Relaxed point defects in Cd2Se2Zn2Te8Cu3Al2Ga (C2)

Each is one defect in a periodic cell, named by the atoms that it adds and removes. Nearby atoms may have rearranged, and its site needn't be the most stable one. Unless it was free, the lattice is the bulk crystal's, which may come from another functional.

One interstitial H atom (Al8Cd8Cu12Ga4HSe8Te32Zn8, charge +1), loosely relaxed in r2SCAN:
81
Lattice="-12.1191 0 -0.0004 6.0062 0 -12.1172 3.0031 -15.1806 -6.0586" pbc="T T T"
Cd 8.984 -15.172 -18.137
Se -1.566 -13.657 -16.637
Se 4.492 -13.659 -16.643
Zn 2.962 -12.354 -15.14
Zn -3.099 -12.347 -15.141
Cu -0.064 -9.316 -15.141
Cu 5.987 -9.314 -15.143
Te -1.389 -5.019 -13.772
Te -1.531 -10.821 -13.659
Te 4.517 -10.815 -13.658
Se -4.625 -13.659 -13.648
Se 1.441 -13.663 -13.636
Te -4.676 -7.858 -13.6
Te 1.396 -7.844 -13.614
Te 4.489 -4.853 -13.572
H -2.604 -3.917 -13.086
Zn -0.053 -12.365 -12.115
Zn 6.004 -12.356 -12.123
Al -3.077 -9.361 -12.114
Al 2.972 -9.355 -12.103
Cu 5.982 -6.349 -12.125
Cu 2.983 -3.381 -12.112
Cu -0.018 -6.366 -12.05
Cu -3.354 -3.096 -11.812
Se -1.542 -13.667 -10.587
Se 4.517 -13.665 -10.596
Te -4.633 -10.819 -10.577
Te 1.423 -10.823 -10.569
Te -1.511 -7.857 -10.605
Te 4.555 -7.856 -10.613
Te -4.65 -4.891 -10.611
Te 1.472 -4.839 -10.64
Te 4.478 -1.88 -10.648
Te -1.521 -1.836 -10.616
Zn 2.992 -12.36 -9.095
Zn -3.06 -12.342 -9.095
Cu -6.095 -9.314 -9.086
Cu -0.035 -9.313 -9.08
Ga -3.056 -6.359 -9.061
Ga 2.995 -6.359 -9.081
Al -6.122 -3.315 -9.062
Al -0.021 -3.339 -9.06
Cd -3.081 -0.075 -9.061
Cd 2.989 -0.085 -9.086
Se 1.466 -13.658 -7.584
Se -4.595 -13.641 -7.587
Te -7.564 -10.83 -7.615
Te -1.506 -10.818 -7.6
Te -4.634 -7.853 -7.552
Te 1.421 -7.845 -7.555
Te -7.602 -4.857 -7.513
Te -1.532 -4.85 -7.514
Te -4.564 -1.882 -7.512
Te 1.507 -1.876 -7.512
Cd -3.043 -15.161 -6.083
Zn -0.029 -12.354 -6.056
Zn -6.091 -12.348 -6.05
Al -3.053 -9.352 -6.053
Al 2.992 -9.374 -6.084
Cu -6.086 -6.343 -6.068
Cu -0.03 -6.34 -6.058
Cu -3.044 -3.373 -6.065
Cu 3.003 -3.384 -6.067
Cd -6.086 -0.007 -6.065
Cd -0.025 -0.026 -6.057
Te -7.527 -7.884 -4.594
Te -1.474 -7.849 -4.559
Te -4.556 -4.866 -4.62
Te 1.473 -4.837 -4.609
Te -7.622 -1.874 -4.605
Te -1.547 -1.883 -4.592
Te -4.602 -10.817 -4.508
Te 1.453 -10.816 -4.513
Ga -9.187 -6.46 -3.137
Al -5.974 -3.238 -3.121
Ga -3.031 -6.355 -3.028
Al -0.035 -3.343 -3.024
Cd -9.079 -0.055 -3.037
Cd -3.028 -0.08 -3.032
Te -10.627 -1.834 -1.49
Te -4.517 -1.869 -1.449

One interstitial H atom (Al8Cd8Cu12Ga4HSe8Te32Zn8, charge -1), loosely relaxed in r2SCAN:
81
Lattice="-12.1191 0 -0.0004 6.0062 0 -12.1172 3.0031 -15.1806 -6.0586" pbc="T T T"
Se 4.462 -13.681 -16.678
Se -1.728 -13.732 -16.526
Zn 2.969 -12.345 -15.173
Zn -3.242 -12.369 -15.06
Cu 5.965 -9.271 -15.136
Cu -0.008 -9.203 -15.11
Se 1.445 -13.644 -13.675
Te -1.547 -10.782 -13.721
Te 4.516 -10.802 -13.66
Se -4.686 -13.714 -13.57
Te -4.642 -7.816 -13.632
Te 1.437 -7.776 -13.572
Te -1.551 -4.815 -13.575
Te 4.535 -4.823 -13.604
Zn -0.061 -12.308 -12.175
Zn 5.97 -12.338 -12.085
Al -3.047 -9.316 -12.14
Al 2.996 -9.316 -12.107
Cu -6.087 -6.308 -12.129
Cu -0.059 -6.289 -12.09
Cu 3.002 -3.401 -12.111
Cu -3.075 -3.329 -12.129
Se -1.497 -13.675 -10.655
Te -4.576 -4.822 -10.672
Te 4.497 -1.873 -10.676
Te -1.534 -1.842 -10.693
Se 4.51 -13.699 -10.608
Te -4.569 -10.817 -10.619
Te 1.415 -10.792 -10.606
Te -1.467 -7.839 -10.605
Te 4.579 -7.811 -10.633
Te 1.489 -4.858 -10.63
Zn 2.962 -12.376 -9.155
Cu -6.016 -9.273 -9.172
Zn -3.033 -12.432 -9.127
Ga -3.049 -6.331 -9.104
Al -6.088 -3.321 -9.107
Al -0.027 -3.318 -9.118
Cd -3.033 -0.091 -9.114
Cd 2.983 -0.083 -9.128
Cu 0.039 -9.251 -9.029
Ga 2.966 -6.415 -9.025
Te -7.523 -10.843 -7.805
Te -1.504 -10.8 -7.654
Se -4.566 -13.554 -7.614
Se 1.443 -13.641 -7.614
Te -4.63 -7.815 -7.578
Te 1.514 -1.881 -7.552
Te -1.488 -4.862 -7.541
Te -7.582 -4.835 -7.55
Te -4.525 -1.894 -7.548
Te 1.577 -7.961 -7.43
Cd -3.079 -15.15 -6.202
Zn -0.082 -12.341 -6.074
Al -3.045 -9.333 -6.101
Cu 0.043 -6.389 -6.116
Cu -6.051 -6.272 -6.084
Cu -3.006 -3.386 -6.087
Cu 3.005 -3.387 -6.08
Cd -6.061 -0.066 -6.068
Cd -0.01 -0.019 -6.111
Al -8.786 -9.665 -5.794
Zn -6.739 -11.806 -5.518
H -7.797 -10.642 -4.85
Te -1.47 -7.824 -4.59
Te -4.538 -4.819 -4.609
Te 1.48 -4.84 -4.615
Te -7.6 -1.899 -4.605
Te -1.52 -1.868 -4.625
Te 1.36 -10.85 -4.483
Te -4.566 -10.747 -4.494
Te -7.465 -7.731 -4.526
Cd -3.028 -0.1 -3.056
Ga -9.087 -6.301 -3.041
Ga -3.017 -6.328 -3.044
Al -6.047 -3.322 -3.039
Al 0.024 -3.295 -3.048
Cd -8.971 -0.013 -3.017
Te -4.503 -1.892 -1.468
Te -10.553 -1.83 -1.504
Cd -0.018 -0.017 -0.064

One interstitial H atom (Al8Cd8Cu12Ga4HSe8Te32Zn8, atomic moments summing to 0.6 μB), relaxed in r2SCAN:
81
Lattice="-12.1191 0 -0.0004 6.0062 0 -12.1172 3.0031 -15.1806 -6.0586" pbc="T T T"
Se 4.494 -13.656 -16.659
Se -1.572 -13.666 -16.646
Zn 2.954 -12.373 -15.146
Zn -3.093 -12.341 -15.149
Cu -0.069 -9.312 -15.144
Cu 5.961 -9.34 -15.14
Te -1.25 -4.996 -13.76
Te -1.538 -10.815 -13.657
Te 4.501 -10.842 -13.657
Se -4.615 -13.658 -13.649
Se 1.433 -13.678 -13.636
Te -4.74 -7.921 -13.552
Te 1.406 -7.856 -13.614
Te 4.493 -4.85 -13.574
H -2.509 -3.982 -13.047
Zn -0.057 -12.36 -12.124
Zn 6.007 -12.359 -12.122
Al -3.109 -9.364 -12.112
Al 2.978 -9.359 -12.105
Cu 5.958 -6.365 -12.113
Cu 2.993 -3.383 -12.104
Cd 5.985 -0.009 -12.099
Cu 0.016 -6.38 -12.032
Cu -3.359 -3.107 -11.841
Se -1.552 -13.659 -10.599
Se 4.515 -13.673 -10.606
Te -4.639 -10.836 -10.557
Te 1.419 -10.823 -10.573
Te -1.51 -7.866 -10.625
Te 4.541 -7.865 -10.599
Te -4.669 -4.886 -10.633
Te 1.477 -4.833 -10.633
Te -1.533 -1.854 -10.626
Te 4.484 -1.875 -10.644
Zn 3.002 -12.351 -9.104
Zn -3.065 -12.348 -9.09
Cu -6.096 -9.313 -9.077
Cu -0.041 -9.309 -9.083
Ga -3.057 -6.354 -9.084
Ga 2.987 -6.358 -9.062
Al -6.125 -3.327 -9.064
Al -0.019 -3.338 -9.062
Cd -3.083 -0.082 -9.07
Cd 2.993 -0.067 -9.096
Se -4.591 -13.654 -7.574
Se 1.482 -13.637 -7.58
Te -7.567 -10.832 -7.613
Te -1.514 -10.813 -7.602
Te -4.632 -7.846 -7.555
Te 1.414 -7.856 -7.542
Te -7.594 -4.85 -7.495
Te -1.532 -4.846 -7.525
Te -4.564 -1.885 -7.52
Te 1.518 -1.86 -7.535
Zn -0.025 -12.341 -6.061
Al -9.104 -9.356 -6.066
Al -3.067 -9.348 -6.053
Cu -0.062 -6.358 -6.073
Cu -6.076 -6.341 -6.062
Cu -3.039 -3.371 -6.07
Cu 2.998 -3.37 -6.065
Cd -6.09 -0.021 -6.066
Cd -0.03 -0.045 -6.059
Zn -6.093 -12.349 -6.05
Te 1.393 -4.791 -4.672
Te -7.518 -7.875 -4.596
Te -1.483 -7.857 -4.554
Te -4.549 -4.851 -4.613
Te -7.61 -1.876 -4.59
Te -1.583 -1.855 -4.587
Te -4.603 -10.826 -4.505
Te 1.455 -10.813 -4.512
Ga -9.22 -6.402 -3.087
Al -0.053 -3.335 -3.059
Al -5.938 -3.21 -3.083
Ga -3.032 -6.35 -3.026
Cd -9.075 -0.051 -3.04
Cd -3.026 -0.035 -3.025
Te -10.631 -1.84 -1.514
Te -4.468 -1.83 -1.438
Cd -6.047 -0.002 -0.016
